Relaxed structures from a DFT study of these cases:
- perovskite SrZrO3 with 4 Ca for Sr in 8 formula units; one quasi-random cell, stress-free
- perovskite CaZrO3; stress-free

They can include metastable forms, forms that only their symmetry keeps from distorting, and reference structures, such as a clean host or a free molecule. Many lattices were held, and may come from another functional. Learned potentials proposed many of the starting structures, and made any amorphous part.

A crystal, started in the perovskite structure (CaSrZr2O6), relaxed in PBEsol with the lattice free:
{"group": "Pm", "cell": {"a": 8.084, "b": 8.073, "c": 8.101, "beta": 91.24}, "sites": [["Ca", "1a", 0.4646, 0, 0.0079], ["Ca", "1b", 0.0182, 0.5, 0.4772], ["Ca", "1b", 0.5128, 0.5, 0.4625], ["Ca", "1b", 0.5255, 0.5, 0.9773], ["O", "1a", 0.212, 0, 0.6954], ["O", "1a", 0.305, 0, 0.2685], ["O", "1a", 0.702, 0, 0.1847], ["O", "1a", 0.8, 0, 0.7689], ["O", "1b", 0.1789, 0.5, 0.2293], ["O", "1b", 0.2862, 0.5, 0.8114], ["O", "1b", 0.6695, 0.5, 0.7116], ["O", "1b", 0.7795, 0.5, 0.3107], ["O", "2c", 0.2039, 0.2082, 0.9955], ["O", "2c", 0.2973, 0.2977, 0.4973], ["O", "2c", 0.4935, 0.3112, 0.1992], ["O", "2c", 0.4958, 0.1954, 0.7953], ["O", "2c", 0.6991, 0.2083, 0.4925], ["O", "2c", 0.7825, 0.3011, 0.9934], ["O", "2c", 0.9942, 0.2044, 0.2831], ["O", "2c", 0.9946, 0.304, 0.6977], ["Sr", "1a", 0.4789, 0, 0.5223], ["Sr", "1a", 0.9697, 0, 0.5099], ["Sr", "1a", 0.9804, 0, 0.0183], ["Sr", "1b", 0.0128, 0.5, 0.973], ["Zr", "2c", 0.2471, 0.2526, 0.2457], ["Zr", "2c", 0.248, 0.2532, 0.7458], ["Zr", "2c", 0.7417, 0.2526, 0.7432], ["Zr", "2c", 0.7418, 0.2519, 0.2433]]}

A crystal, started in the perovskite structure (CaSrZr2O6), relaxed in r2SCAN+rVV10 with the lattice free:
{"group": "Pm", "cell": {"a": 8.104, "b": 8.094, "c": 8.118, "beta": 91.18}, "sites": [["Ca", "1a", 0.465, 0, 0.0083], ["Ca", "1b", 0.0182, 0.5, 0.4771], ["Ca", "1b", 0.5129, 0.5, 0.4631], ["Ca", "1b", 0.5249, 0.5, 0.9772], ["O", "1a", 0.2121, 0, 0.6966], ["O", "1a", 0.3037, 0, 0.2686], ["O", "1a", 0.7021, 0, 0.186], ["O", "1a", 0.7989, 0, 0.7682], ["O", "1b", 0.1803, 0.5, 0.2292], ["O", "1b", 0.286, 0.5, 0.8107], ["O", "1b", 0.6702, 0.5, 0.712], ["O", "1b", 0.7794, 0.5, 0.3093], ["O", "2c", 0.2036, 0.2088, 0.9956], ["O", "2c", 0.2972, 0.2973, 0.4974], ["O", "2c", 0.4935, 0.3101, 0.1988], ["O", "2c", 0.4957, 0.1965, 0.7958], ["O", "2c", 0.6984, 0.2097, 0.4924], ["O", "2c", 0.7827, 0.3001, 0.9934], ["O", "2c", 0.9943, 0.2056, 0.2836], ["O", "2c", 0.9945, 0.3034, 0.6974], ["Sr", "1a", 0.4793, 0, 0.5216], ["Sr", "1a", 0.9708, 0, 0.5096], ["Sr", "1a", 0.9805, 0, 0.0171], ["Sr", "1b", 0.0125, 0.5, 0.9738], ["Zr", "2c", 0.2472, 0.2527, 0.2456], ["Zr", "2c", 0.2481, 0.2533, 0.746], ["Zr", "2c", 0.7417, 0.2527, 0.7431], ["Zr", "2c", 0.7419, 0.252, 0.2432]]}

A crystal, started in the perovskite structure (CaSrZr2O6), relaxed in LDA with the lattice free:
{"group": "Pm", "cell": {"a": 8.013, "b": 7.999, "c": 8.034, "beta": 91.35}, "sites": [["Ca", "1a", 0.4622, 0, 0.0086], ["Ca", "1b", 0.0196, 0.5, 0.4768], ["Ca", "1b", 0.5138, 0.5, 0.4606], ["Ca", "1b", 0.5274, 0.5, 0.9767], ["O", "1a", 0.2115, 0, 0.6938], ["O", "1a", 0.3073, 0, 0.2691], ["O", "1a", 0.7007, 0, 0.1822], ["O", "1a", 0.8015, 0, 0.7691], ["O", "1b", 0.1765, 0.5, 0.2295], ["O", "1b", 0.287, 0.5, 0.8145], ["O", "1b", 0.6666, 0.5, 0.7106], ["O", "1b", 0.7802, 0.5, 0.3131], ["O", "2c", 0.2033, 0.2064, 0.9956], ["O", "2c", 0.2989, 0.2994, 0.4975], ["O", "2c", 0.4934, 0.3135, 0.1983], ["O", "2c", 0.4959, 0.1939, 0.7966], ["O", "2c", 0.698, 0.2071, 0.4922], ["O", "2c", 0.783, 0.3032, 0.9933], ["O", "2c", 0.9943, 0.2029, 0.2837], ["O", "2c", 0.9946, 0.3055, 0.6965], ["Sr", "1a", 0.4782, 0, 0.5239], ["Sr", "1a", 0.9684, 0, 0.5103], ["Sr", "1a", 0.9795, 0, 0.0193], ["Sr", "1b", 0.0137, 0.5, 0.972], ["Zr", "2c", 0.2474, 0.2526, 0.246], ["Zr", "2c", 0.2482, 0.2534, 0.746], ["Zr", "2c", 0.7416, 0.2529, 0.7429], ["Zr", "2c", 0.7417, 0.2519, 0.2429]]}
